Relaxed crystal structures

TmCrO4 (I41/amd), relaxed in r2SCAN:
{"group": "I4_1/amd", "origin": 2, "cell": {"a": 7.012, "c": 6.17}, "sites": [["Tm", "4a", 0, 0.75, 0.125], ["Cr", "4b", 0, 0.25, 0.375], ["O", "16h", 0, 0.0646, 0.1997]]}

NiAsO3 (P1), relaxed in r2SCAN:
{"group": "P1", "cell": {"a": 4.598, "b": 5.239, "c": 5.22, "alpha": 100.43, "beta": 95.73, "gamma": 104.21}, "sites": [["Ni", "1a", 0, 0, 0], ["Ni", "1a", 0.0956, 0.3281, 0.56], ["As", "1a", 0.4043, 0.8752, 0.5633], ["As", "1a", 0.641, 0.4956, 0.1009], ["O", "1a", 0.1738, 0.7334, 0.7648], ["O", "1a", 0.2115, 1.0076, 0.3572], ["O", "1a", 0.3195, 0.2786, 0.8969], ["O", "1a", 0.4498, 0.5676, 0.4003], ["O", "1a", 0.7578, 0.0636, 0.6901], ["O", "1a", 0.8183, 0.2766, 0.2226]]}
